Relaxed structures from a DFT study of Cu substituting for Al at the metastable form of the coincidence interface of Al-terminated θ-CuAl2(001) with Ta-terminated WC-type TaN(0001)

They can include metastable forms and reference structures, such as a clean host or a free molecule. Learned potentials proposed many of the starting structures, and made any amorphous part.

A periodic cell (Al61Cu32N45Ta60), relaxed in r2SCAN with the first 48 atoms held:
198
Lattice="6.0007 6.0007 0 -12.0015 6.0007 0 -0.606 -0.1212 23.9864" pbc="T T T"
Cu -1.66 2.664 0.039
Cu 0.031 4.351 0.043
Al -8.391 5.079 0.221
Al -3.814 6.517 0.208
Al -0.982 6.486 0.233
Al 1.763 6.913 0.218
Al -7.09 9.76 0.18
Al -3.794 3.675 0.252
Al -6.525 7.131 0.318
Al -4.448 9.22 0.32
Al 0.665 2.027 0.424
Al 2.387 4.179 0.419
Al 4.504 6.298 0.414
Al -0.2 8.895 1.339
N -9.244 5.205 20.308
N -4.458 6.418 20.344
N -7.236 7.208 20.335
N -5.248 9.198 20.336
N -0.849 2.811 20.407
N -3.647 3.6 20.357
N -6.449 4.395 20.377
N 1.171 4.793 20.398
N -1.64 5.608 20.356
N -12.043 5.995 20.354
N 3.167 6.791 20.399
N 0.359 7.603 20.383
N -10.034 8.004 20.353
N -2.434 8.411 20.378
N -8.046 10.007 20.364
Ta -4.007 1.992 21.831
Ta -2.058 4.021 21.84
Ta -4.83 4.807 21.794
Ta -7.667 5.622 21.779
Ta -0.032 5.969 21.827
Ta -10.415 6.375 21.762
Ta -2.847 6.792 21.793
Ta -8.406 8.381 21.798
Ta -3.663 9.628 21.781
Ta -6.42 10.367 21.802
Ta -1.217 1.165 21.878
Ta 0.796 3.179 21.876
Ta 2.786 5.175 21.927
Ta -5.641 7.603 21.858
Ta -0.816 8.777 21.917
Cu -6.507 4.689 23.848
Cu -2.725 8.471 23.845
Cu -11.469 5.581 23.948
Cu -9.609 7.434 23.943
Cu -5.801 10.92 1.941
Cu -2.838 2.024 1.968
Cu -5.317 5.348 2.046
Cu 0.643 5.542 1.981
Cu -8.264 8.475 1.958
Cu -2.625 8.057 2.059
Al -1.323 4.003 2.452
Al -9.695 6.352 2.545
Al -0.576 1.201 3.007
Al 1.457 3.248 3.03
Al -7.723 4.403 3.207
Al -4.559 9.208 3.247
Al -3.242 5.986 3.322
Al -6.515 7.267 3.259
Al -7.674 10.343 3.343
Al -4.558 3.236 3.363
Al 2.494 6.199 3.401
Al -0.52 7.305 3.396
Cu -2.493 2.306 4.335
Cu 0.4 5.215 4.339
Cu -8.629 8.154 4.317
Cu -5.514 11.283 4.302
Cu -5.565 5.268 4.39
Cu -2.566 8.271 4.439
Al -0.451 3.193 5.512
Al -10.641 7.266 5.526
Al -4.6 7.314 5.509
Al -6.597 9.186 5.496
Al -6.555 3.24 5.573
Al 2.443 4.241 5.583
Al -3.44 4.338 5.624
Al -7.657 6.148 5.6
Al 4.424 6.231 5.565
Al 1.391 7.347 5.641
Al -3.531 10.302 5.601
Al -1.637 6.272 5.692
Cu -2.475 2.263 6.719
Cu -5.5 5.289 6.741
Cu 0.438 5.253 6.736
Cu -5.612 11.279 6.741
Cu -8.665 8.185 6.754
Cu -2.624 8.339 6.96
Al -5.007 8.965 7.622
Al -7.731 10.261 7.836
Al -4.492 3.257 7.913
Al -0.493 7.452 7.852
Al -7.306 4.231 8.021
Al -1.579 4.32 7.955
Al -9.558 6.144 8.032
Al -3.493 6.316 8.023
Al 2.431 6.261 8.04
Al -6.754 7.071 8.047
Al 1.347 3.317 8.155
Al -0.486 1.153 8.322
Cu -2.534 2.306 9.048
Cu -5.337 5.203 9.137
Cu 0.22 5.566 9.093
Cu -3.333 9.723 9.11
Cu -5.609 10.863 9.103
Cu -8.6 8.273 9.21
Al -7.856 10.13 10.714
Al 1.548 1.905 10.777
Al -3.695 3.582 10.77
Al -6.695 4.334 10.842
Al -1.549 5.423 10.791
Al -4.356 6.459 10.845
Al -7.103 7.069 10.767
Al 0.385 7.485 10.769
Al -5.153 9.177 10.828
Cu -0.915 2.766 10.87
Al 1.322 4.603 10.882
Al -9.396 5.385 10.854
Al 3.212 6.791 10.853
Al -2.383 8.287 10.852
Cu -0.208 0.149 10.992
Ta -4.045 1.977 13.104
Ta 0.757 3.192 13.124
Ta -2.041 3.981 13.107
Ta -4.834 4.777 13.102
Ta 2.789 5.195 13.092
Ta -7.641 5.6 13.084
Ta -0.023 5.977 13.142
Ta -10.437 6.399 13.138
Ta -2.813 6.768 13.104
Ta -5.624 7.593 13.078
Ta -8.443 8.402 13.055
Ta -0.821 8.775 13.098
Ta -3.614 9.592 13.134
Ta -6.419 10.39 13.109
Ta -1.238 1.206 13.158
N -7.245 7.211 14.547
N -0.85 2.807 14.595
N -3.648 3.593 14.576
N -6.442 4.395 14.564
N 1.171 4.798 14.586
N -9.241 5.201 14.578
N -1.635 5.59 14.584
N -12.051 6.004 14.582
N -4.439 6.397 14.563
N 3.156 6.799 14.591
N 0.358 7.591 14.589
N -10.037 8.01 14.572
N -2.429 8.387 14.57
N -5.232 9.203 14.567
N -8.037 9.995 14.559
Ta -1.24 1.197 16.033
Ta -4.039 1.993 16.024
Ta 0.765 3.198 16.026
Ta -2.039 3.995 16.023
Ta -4.838 4.794 16.008
Ta 2.764 5.195 16.024
Ta -7.635 5.598 16
Ta -0.034 5.993 16.027
Ta -10.438 6.4 16.013
Ta -2.835 6.792 16.013
Ta -5.636 7.597 15.998
Ta -8.435 8.399 15.998
Ta -0.835 8.794 16.017
Ta -3.633 9.594 16.008
Ta -6.437 10.397 16.009
N -0.84 2.801 17.486
N -3.641 3.597 17.474
N -6.44 4.396 17.463
N 1.163 4.799 17.486
N -9.238 5.2 17.452
N -1.638 5.599 17.476
N -12.045 6.001 17.468
N -4.441 6.4 17.459
N 3.159 6.798 17.487
N -7.239 7.202 17.45
N 0.361 7.6 17.481
N -10.041 8.006 17.464
N -2.435 8.398 17.466
N -5.24 9.198 17.455
N -8.043 10.003 17.465
Ta -1.239 1.2 18.947
Ta -4.038 1.995 18.937
Ta 0.762 3.199 18.944
Ta -2.038 3.997 18.933
Ta -4.84 4.796 18.916
Ta 2.763 5.198 18.947
Ta -7.636 5.596 18.9
Ta -0.034 5.998 18.937
Ta -10.44 6.401 18.901
Ta -2.836 6.799 18.917
Ta -5.638 7.598 18.908
Ta -8.438 8.4 18.909
Ta -0.836 8.798 18.94
Ta -3.635 9.597 18.903
Ta -6.44 10.399 18.912

A periodic cell (Al61Cu32N45Ta60), relaxed in r2SCAN with the first 48 atoms held:
198
Lattice="6.0007 6.0007 0 -12.0015 6.0007 0 -0.606 -0.1212 23.9864" pbc="T T T"
Cu -1.66 2.664 0.039
Cu 0.031 4.351 0.043
Al -8.391 5.079 0.221
Al -3.814 6.517 0.208
Al -0.982 6.486 0.233
Al 1.763 6.913 0.218
Al -7.09 9.76 0.18
Al -3.794 3.675 0.252
Al -6.525 7.131 0.318
Al -4.448 9.22 0.32
Al 0.665 2.027 0.424
Al 2.387 4.179 0.419
Al 4.504 6.298 0.414
Al -0.2 8.895 1.339
N -9.244 5.205 20.308
N -4.458 6.418 20.344
N -7.236 7.208 20.335
N -5.248 9.198 20.336
N -0.849 2.811 20.407
N -3.647 3.6 20.357
N -6.449 4.395 20.377
N 1.171 4.793 20.398
N -1.64 5.608 20.356
N -12.043 5.995 20.354
N 3.167 6.791 20.399
N 0.359 7.603 20.383
N -10.034 8.004 20.353
N -2.434 8.411 20.378
N -8.046 10.007 20.364
Ta -4.007 1.992 21.831
Ta -2.058 4.021 21.84
Ta -4.83 4.807 21.794
Ta -7.667 5.622 21.779
Ta -0.032 5.969 21.827
Ta -10.415 6.375 21.762
Ta -2.847 6.792 21.793
Ta -8.406 8.381 21.798
Ta -3.663 9.628 21.781
Ta -6.42 10.367 21.802
Ta -1.217 1.165 21.878
Ta 0.796 3.179 21.876
Ta 2.786 5.175 21.927
Ta -5.641 7.603 21.858
Ta -0.816 8.777 21.917
Cu -6.507 4.689 23.848
Cu -2.725 8.471 23.845
Cu -11.469 5.581 23.948
Cu -9.609 7.434 23.943
Cu -5.793 10.901 1.939
Cu -2.825 1.995 1.982
Cu -5.288 5.319 2.048
Cu 0.639 5.527 1.987
Cu -8.248 8.453 1.954
Cu -2.61 8.027 2.062
Al -1.316 3.97 2.455
Al -9.695 6.33 2.549
Al -0.573 1.178 3.02
Al 1.462 3.223 3.027
Al -7.722 4.373 3.217
Al -4.554 9.177 3.243
Al -3.226 5.951 3.337
Al -6.506 7.232 3.257
Al -7.676 10.321 3.334
Al -4.546 3.205 3.371
Al 2.478 6.165 3.418
Al -0.512 7.284 3.406
Cu -8.628 8.114 4.303
Cu -5.513 11.247 4.3
Cu -2.512 2.245 4.372
Cu -5.56 5.231 4.392
Cu 0.375 5.163 4.351
Cu -2.564 8.233 4.448
Al -0.478 3.131 5.549
Al -10.637 7.228 5.521
Al -4.597 7.272 5.515
Al -6.594 9.144 5.475
Al -6.552 3.197 5.587
Al 2.416 4.183 5.588
Al -7.654 6.106 5.596
Al 4.413 6.166 5.556
Al -3.53 10.263 5.609
Al -3.437 4.276 5.651
Al -1.643 6.221 5.702
Al 1.367 7.274 5.68
Cu -5.5 5.245 6.742
Cu -8.659 8.138 6.739
Cu -5.611 11.239 6.734
Cu -2.519 2.153 6.767
Cu 0.414 5.187 6.766
Cu -2.631 8.299 6.972
Al -5.03 8.924 7.62
Al -7.738 10.243 7.784
Al -4.547 3.196 7.913
Al -0.525 7.376 7.891
Al -1.611 4.137 8.006
Al -7.295 4.186 8.045
Al -9.567 6.141 8.037
Al -3.448 6.242 8.011
Al 1.306 3.199 8.127
Al -6.756 7.023 8.051
Al 2.341 6.126 8.204
Al -0.566 1.108 8.29
Cu -2.674 2.184 9.118
Cu -5.306 5.185 9.132
Cu 0.087 5.426 9.126
Cu -3.362 9.726 9.074
Cu -5.638 10.853 9.099
Cu -8.558 8.311 9.18
Al 0.527 7.425 10.69
Al -7.851 10.265 10.686
Al -0.944 2.829 10.769
Al -3.716 3.645 10.774
Al -1.641 5.579 10.824
Al -4.383 6.492 10.844
Al -7.139 7.085 10.776
Al -10.304 7.912 10.786
Al -2.379 8.339 10.847
Al -5.173 9.182 10.826
Al -6.66 4.358 10.852
Al 1.414 4.666 10.866
Al -9.396 5.337 10.858
Cu 3.155 6.674 10.928
Cu -0.178 0.223 10.966
Ta -1.248 1.211 13.147
Ta -4.035 1.99 13.099
Ta 0.749 3.197 13.095
Ta -2.04 4.002 13.096
Ta -4.835 4.792 13.107
Ta 2.79 5.191 13.117
Ta -7.643 5.605 13.085
Ta -0.02 5.984 13.129
Ta -10.435 6.411 13.128
Ta -2.822 6.791 13.112
Ta -5.631 7.603 13.081
Ta -8.436 8.419 13.063
Ta -0.811 8.779 13.08
Ta -3.616 9.602 13.135
Ta -6.416 10.402 13.106
N -7.245 7.219 14.55
N -0.85 2.813 14.589
N -3.647 3.602 14.572
N -6.443 4.401 14.56
N 1.165 4.8 14.582
N -9.243 5.21 14.577
N -1.636 5.606 14.581
N -12.053 6.013 14.577
N -4.44 6.407 14.569
N 3.156 6.805 14.585
N 0.368 7.594 14.579
N -10.037 8.02 14.566
N -2.426 8.398 14.569
N -5.233 9.21 14.569
N -8.031 10.003 14.567
Ta -1.239 1.204 16.028
Ta -4.038 1.999 16.019
Ta 0.763 3.204 16.021
Ta -2.038 4.002 16.02
Ta -4.837 4.8 16.008
Ta 2.764 5.2 16.024
Ta -7.635 5.603 15.999
Ta -0.034 5.998 16.022
Ta -10.439 6.407 16.009
Ta -2.834 6.8 16.014
Ta -5.636 7.603 16
Ta -8.436 8.404 15.999
Ta -0.832 8.799 16.012
Ta -3.632 9.601 16.007
Ta -6.436 10.404 16.008
N -0.84 2.806 17.484
N -3.641 3.601 17.472
N -6.44 4.399 17.462
N 1.162 4.802 17.484
N -9.238 5.205 17.451
N -1.638 5.603 17.474
N -12.045 6.006 17.466
N -4.441 6.404 17.46
N 3.16 6.803 17.485
N -7.239 7.205 17.451
N 0.361 7.604 17.478
N -10.042 8.011 17.462
N -2.433 8.403 17.465
N -5.24 9.203 17.456
N -8.042 10.007 17.465
Ta -1.239 1.202 18.945
Ta -4.038 1.997 18.935
Ta 0.761 3.201 18.943
Ta -2.038 3.999 18.931
Ta -4.839 4.798 18.916
Ta 2.763 5.2 18.946
Ta -7.636 5.598 18.9
Ta -0.034 6.001 18.935
Ta -10.44 6.403 18.901
Ta -2.836 6.802 18.917
Ta -5.638 7.601 18.908
Ta -8.438 8.403 18.909
Ta -0.836 8.8 18.938
Ta -3.635 9.599 18.902
Ta -6.44 10.401 18.912

A periodic cell (Al61Cu32N45Ta60), relaxed in r2SCAN with the first 48 atoms held:
198
Lattice="6.0007 6.0007 0 -12.0015 6.0007 0 -0.606 -0.1212 23.9864" pbc="T T T"
Cu -1.66 2.664 0.039
Cu 0.031 4.351 0.043
Al -8.391 5.079 0.221
Al -3.814 6.517 0.208
Al -0.982 6.486 0.233
Al 1.763 6.913 0.218
Al -7.09 9.76 0.18
Al -3.794 3.675 0.252
Al -6.525 7.131 0.318
Al -4.448 9.22 0.32
Al 0.665 2.027 0.424
Al 2.387 4.179 0.419
Al 4.504 6.298 0.414
Al -0.2 8.895 1.339
N -9.244 5.205 20.308
N -4.458 6.418 20.344
N -7.236 7.208 20.335
N -5.248 9.198 20.336
N -0.849 2.811 20.407
N -3.647 3.6 20.357
N -6.449 4.395 20.377
N 1.171 4.793 20.398
N -1.64 5.608 20.356
N -12.043 5.995 20.354
N 3.167 6.791 20.399
N 0.359 7.603 20.383
N -10.034 8.004 20.353
N -2.434 8.411 20.378
N -8.046 10.007 20.364
Ta -4.007 1.992 21.831
Ta -2.058 4.021 21.84
Ta -4.83 4.807 21.794
Ta -7.667 5.622 21.779
Ta -0.032 5.969 21.827
Ta -10.415 6.375 21.762
Ta -2.847 6.792 21.793
Ta -8.406 8.381 21.798
Ta -3.663 9.628 21.781
Ta -6.42 10.367 21.802
Ta -1.217 1.165 21.878
Ta 0.796 3.179 21.876
Ta 2.786 5.175 21.927
Ta -5.641 7.603 21.858
Ta -0.816 8.777 21.917
Cu -6.507 4.689 23.848
Cu -2.725 8.471 23.845
Cu -11.469 5.581 23.948
Cu -9.609 7.434 23.943
Cu -5.777 10.894 1.938
Cu -2.823 1.998 1.966
Cu -5.279 5.321 2.048
Cu 0.652 5.523 1.985
Cu -8.237 8.453 1.96
Cu -2.592 8.032 2.065
Al -1.295 3.963 2.454
Al -9.676 6.335 2.549
Al -0.546 1.171 3.009
Al 1.487 3.227 3.035
Al -7.694 4.388 3.225
Al -4.524 9.184 3.246
Al -3.208 5.96 3.33
Al -6.479 7.241 3.261
Al -7.65 10.324 3.34
Al -4.529 3.213 3.362
Al 2.509 6.17 3.4
Al -0.492 7.281 3.399
Cu -2.461 2.273 4.328
Cu -8.593 8.127 4.317
Cu -5.475 11.254 4.298
Cu -5.525 5.245 4.4
Cu 0.418 5.181 4.352
Cu -2.533 8.242 4.449
Al -0.417 3.148 5.532
Al 4.46 6.186 5.548
Al -10.596 7.223 5.541
Al -4.562 7.285 5.52
Al -6.548 9.158 5.478
Al -6.51 3.208 5.573
Al 2.462 4.215 5.595
Al -3.401 4.293 5.632
Al -7.611 6.114 5.612
Al 1.412 7.294 5.646
Al -3.491 10.265 5.628
Al -1.611 6.233 5.7
Cu -2.454 2.198 6.708
Cu -8.605 8.159 6.738
Cu -5.565 11.223 6.734
Cu 0.45 5.215 6.769
Cu -5.446 5.259 6.76
Cu -2.591 8.298 6.962
Al -5.015 8.903 7.652
Al -7.698 10.273 7.81
Al -4.47 3.181 7.895
Al -0.481 7.396 7.878
Al -7.248 4.195 8.012
Al -1.539 4.206 7.979
Al -3.417 6.26 8.037
Al 1.362 3.27 8.136
Al -9.531 6.156 8.056
Al 2.395 6.204 8.077
Al -6.721 6.997 8.107
Al -0.446 1.13 8.176
Cu -2.515 2.209 9.044
Cu -3.301 9.742 9.017
Cu -5.589 10.853 9.118
Cu -5.241 5.111 9.162
Cu 0.159 5.501 9.171
Cu -8.559 8.316 9.157
Al -3.71 3.587 10.748
Al -7.687 10.074 10.704
Al -0.869 2.868 10.772
Al -6.747 4.386 10.824
Al 1.48 4.559 10.836
Al -1.703 5.594 10.791
Al -4.444 6.565 10.835
Al -7.151 7.154 10.808
Al 0.347 7.524 10.753
Al -10.261 7.848 10.799
Al -9.564 5.216 10.88
Al 3.206 6.734 10.866
Al -2.468 8.365 10.863
Cu -5.072 9.101 10.853
Cu -0.183 0.209 10.972
Ta -4.051 1.984 13.085
Ta 0.758 3.196 13.101
Ta -2.049 3.996 13.081
Ta -4.851 4.792 13.095
Ta 2.79 5.193 13.101
Ta -7.665 5.602 13.078
Ta -0.027 5.975 13.113
Ta -10.437 6.411 13.15
Ta -2.829 6.78 13.115
Ta -5.64 7.602 13.094
Ta -8.443 8.415 13.081
Ta -0.834 8.782 13.088
Ta -6.4 10.397 13.102
Ta -1.241 1.214 13.153
Ta -3.632 9.587 13.158
N -0.851 2.815 14.588
N -3.656 3.602 14.563
N -6.451 4.4 14.558
N 1.167 4.799 14.577
N -9.25 5.204 14.587
N -1.637 5.599 14.573
N -12.051 6.009 14.585
N -4.447 6.399 14.567
N 3.153 6.804 14.584
N -7.254 7.214 14.555
N 0.353 7.589 14.57
N -10.043 8.021 14.581
N -2.437 8.393 14.577
N -5.241 9.208 14.578
N -8.032 10.004 14.565
Ta -1.243 1.203 16.029
Ta -4.043 1.997 16.014
Ta 0.76 3.204 16.023
Ta -2.043 3.999 16.015
Ta -4.842 4.796 16.003
Ta 2.762 5.201 16.022
Ta -7.64 5.6 16.001
Ta -0.037 5.996 16.017
Ta -10.442 6.405 16.018
Ta -2.839 6.794 16.013
Ta -5.641 7.599 16.003
Ta -8.439 8.404 16.004
Ta -0.838 8.796 16.012
Ta -3.637 9.597 16.015
Ta -6.441 10.403 16.011
N -0.843 2.805 17.483
N -3.643 3.599 17.469
N -6.442 4.397 17.462
N 1.16 4.803 17.484
N -9.24 5.203 17.456
N -1.64 5.6 17.472
N -12.049 6.006 17.469
N -4.444 6.401 17.46
N 3.157 6.803 17.484
N -7.242 7.203 17.454
N 0.359 7.601 17.475
N -10.045 8.011 17.467
N -2.436 8.399 17.468
N -5.244 9.201 17.459
N -8.046 10.007 17.467
Ta -1.241 1.202 18.945
Ta -4.04 1.996 18.934
Ta 0.76 3.201 18.943
Ta -2.039 3.999 18.929
Ta -4.841 4.797 18.915
Ta 2.761 5.2 18.945
Ta -7.637 5.597 18.901
Ta -0.036 6 18.934
Ta -10.442 6.403 18.903
Ta -2.837 6.8 18.917
Ta -5.639 7.599 18.909
Ta -8.439 8.402 18.911
Ta -0.837 8.798 18.938
Ta -3.636 9.598 18.905
Ta -6.441 10.401 18.913

A slab (Al61Cu32N45Ta60), relaxed in r2SCAN with the first 48 atoms held:
198
Lattice="6.0007 6.0007 0 -12.0015 6.0007 0 0 0 35.87" pbc="T T F"
N 1.967 2.003 13.746
N -9.244 5.205 13.701
N -1.64 5.608 13.749
N 5.959 5.995 13.748
N -4.458 6.418 13.737
N -7.236 7.208 13.728
N -5.248 9.198 13.729
N -0.849 2.811 13.8
N -3.647 3.6 13.75
N 3.955 4.006 13.758
N -6.449 4.395 13.77
N 1.171 4.793 13.791
N 3.167 6.791 13.792
N 0.359 7.603 13.777
N -2.434 8.411 13.771
Ta -2.058 4.021 15.233
Ta -4.83 4.807 15.187
Ta -7.667 5.622 15.172
Ta -0.032 5.969 15.22
Ta -10.415 6.375 15.155
Ta -2.847 6.792 15.186
Ta 1.994 7.993 15.224
Ta -8.406 8.381 15.191
Ta -3.663 9.628 15.174
Ta -6.42 10.367 15.196
Ta -1.217 1.165 15.271
Ta 0.796 3.179 15.269
Ta 2.786 5.175 15.32
Ta -5.641 7.603 15.251
Ta -0.816 8.777 15.311
Cu -6.507 4.689 17.241
Cu -2.725 8.471 17.238
Cu -9.609 7.434 17.337
Cu -5.468 11.582 17.341
Cu -2.266 2.542 17.418
Cu -0.575 4.23 17.422
Al -4.4 3.554 17.631
Al -8.997 4.958 17.6
Al -4.42 6.395 17.588
Al -1.588 6.365 17.612
Al 1.157 6.792 17.597
Al -7.696 9.639 17.56
Al -7.13 7.01 17.697
Al -5.054 9.099 17.7
Al 0.059 1.906 17.804
Al 1.781 4.058 17.799
Al 3.898 6.176 17.794
Al -0.806 8.773 18.719
Cu -2.468 8.434 4.535
Ta -1.245 1.205 6.512
Ta 0.756 3.209 6.513
Ta -2.041 4 6.518
Ta -4.837 4.798 6.509
Ta 2.753 5.205 6.513
Ta -7.641 5.6 6.49
Ta -0.043 6.005 6.508
Ta -10.446 6.41 6.505
Ta -2.841 6.777 6.5
Ta -5.639 7.602 6.49
Ta 1.962 8.003 6.519
Ta -8.44 8.401 6.503
Ta -0.815 8.803 6.502
Ta -3.661 9.623 6.497
Ta -6.448 10.407 6.506
N 1.956 2.009 7.98
N -0.841 2.802 7.99
N -3.64 3.6 7.991
N 3.953 4.006 7.981
N -6.44 4.408 7.979
N 1.156 4.806 7.987
N -9.247 5.215 7.973
N -1.638 5.595 7.989
N 5.954 6.008 7.981
N -4.447 6.401 7.978
N 3.159 6.803 7.991
N -7.243 7.204 7.965
N 0.366 7.6 7.99
N -2.441 8.404 7.966
N -5.255 9.209 7.974
Ta -1.238 1.198 9.417
Ta 0.762 3.2 9.416
Ta -2.036 3.997 9.418
Ta -4.837 4.798 9.408
Ta 2.762 5.199 9.418
Ta -7.638 5.599 9.394
Ta -0.036 5.998 9.416
Ta -10.44 6.401 9.4
Ta -2.836 6.8 9.403
Ta -5.638 7.599 9.395
Ta 1.964 7.997 9.42
Ta -8.439 8.401 9.401
Ta -0.837 8.798 9.407
Ta -3.637 9.599 9.393
Ta -6.44 10.401 9.403
N -9.241 5.202 10.846
N -7.24 7.203 10.85
N 1.957 2.007 10.86
N -0.84 2.801 10.88
N -3.64 3.599 10.873
N 3.956 4.005 10.864
N -6.441 4.397 10.861
N 1.161 4.802 10.88
N -1.638 5.602 10.87
N 5.955 6.005 10.861
N -4.441 6.403 10.857
N 3.161 6.801 10.881
N 0.36 7.602 10.876
N -2.437 8.402 10.859
N -5.242 9.202 10.851
Ta -1.239 1.2 12.338
Ta 0.761 3.2 12.337
Ta -2.037 3.999 12.326
Ta -4.84 4.798 12.311
Ta 2.762 5.199 12.34
Ta -7.637 5.597 12.294
Ta -0.035 6 12.329
Ta -10.441 6.402 12.294
Ta -2.837 6.801 12.309
Ta -5.639 7.6 12.302
Ta 1.962 7.997 12.33
Ta -8.439 8.402 12.305
Ta -0.837 8.799 12.332
Ta -3.636 9.598 12.294
Ta -6.44 10.4 12.306
Cu -8.832 8.349 19.321
Cu -6.395 10.79 19.316
Cu -3.426 1.898 19.374
Cu -5.891 5.164 19.427
Cu 0.054 5.396 19.36
Cu -3.214 7.855 19.419
Al -1.895 3.852 19.83
Al -10.279 6.235 19.877
Al -1.17 1.069 20.392
Al 0.891 3.115 20.382
Al -8.325 4.281 20.555
Al -7.096 7.105 20.602
Al -5.16 9.052 20.596
Al 3.743 4.218 20.727
Al -3.84 5.789 20.712
Al -1.114 7.118 20.749
Al -5.167 3.055 20.762
Al 1.888 6.053 20.785
Cu -0.22 5.021 21.727
Cu -9.193 8.034 21.664
Cu -6.08 11.161 21.665
Cu -3.11 2.132 21.781
Cu -6.158 5.106 21.762
Cu -3.163 8.117 21.75
Al 0.816 1.153 22.889
Al 1.85 4.116 22.927
Al -8.22 6.066 22.948
Al -5.211 7.149 22.889
Al -7.094 9.06 22.877
Al -1.132 9.078 22.935
Al -4.101 10.194 22.929
Al -1.104 3.018 22.998
Al -2.24 6.038 23.014
Al 3.843 6.097 22.954
Al -4.118 4.133 23.062
Al 0.793 7.149 23.06
Cu -6.175 5.123 24.144
Cu -0.184 5.11 24.145
Cu -9.175 8.107 24.121
Cu -3.198 8.124 24.121
Cu -6.134 11.151 24.116
Cu -3.174 2.072 24.248
Al 3.779 4.187 25.031
Al -7.114 7.2 25.244
Al -5.22 9.104 25.235
Al 0.782 3.091 25.337
Al -8.244 4.211 25.26
Al -2.29 4.158 25.315
Al -10.13 6.131 25.299
Al -4.154 6.096 25.294
Al -1.157 7.201 25.29
Al -1.146 1.152 25.441
Al -5.266 3.049 25.378
Al 1.846 6.01 25.526
Cu -3.225 8.165 26.535
Cu -0.325 5.141 26.564
Cu -6.203 5.151 26.572
Cu -9.109 8.359 26.716
Cu -6.139 11.126 26.651
Cu -3.304 2.071 26.771
Al 3.611 4.733 27.537
Al -8.244 6.148 27.523
Al -6.699 8.738 27.477
Al -4.027 10.269 27.502
Al 0.868 1.284 27.58
Al -4.135 4.249 27.563
Al -2.295 6.149 27.576
Al -1.303 9.231 27.608
Al -1.301 3.21 27.698
Al 0.385 7.279 27.698
Al -4.949 6.888 27.777
Cu -1.455 0.851 28.011
Al 1.227 4.025 28.045
Al 2.391 6.467 29.057
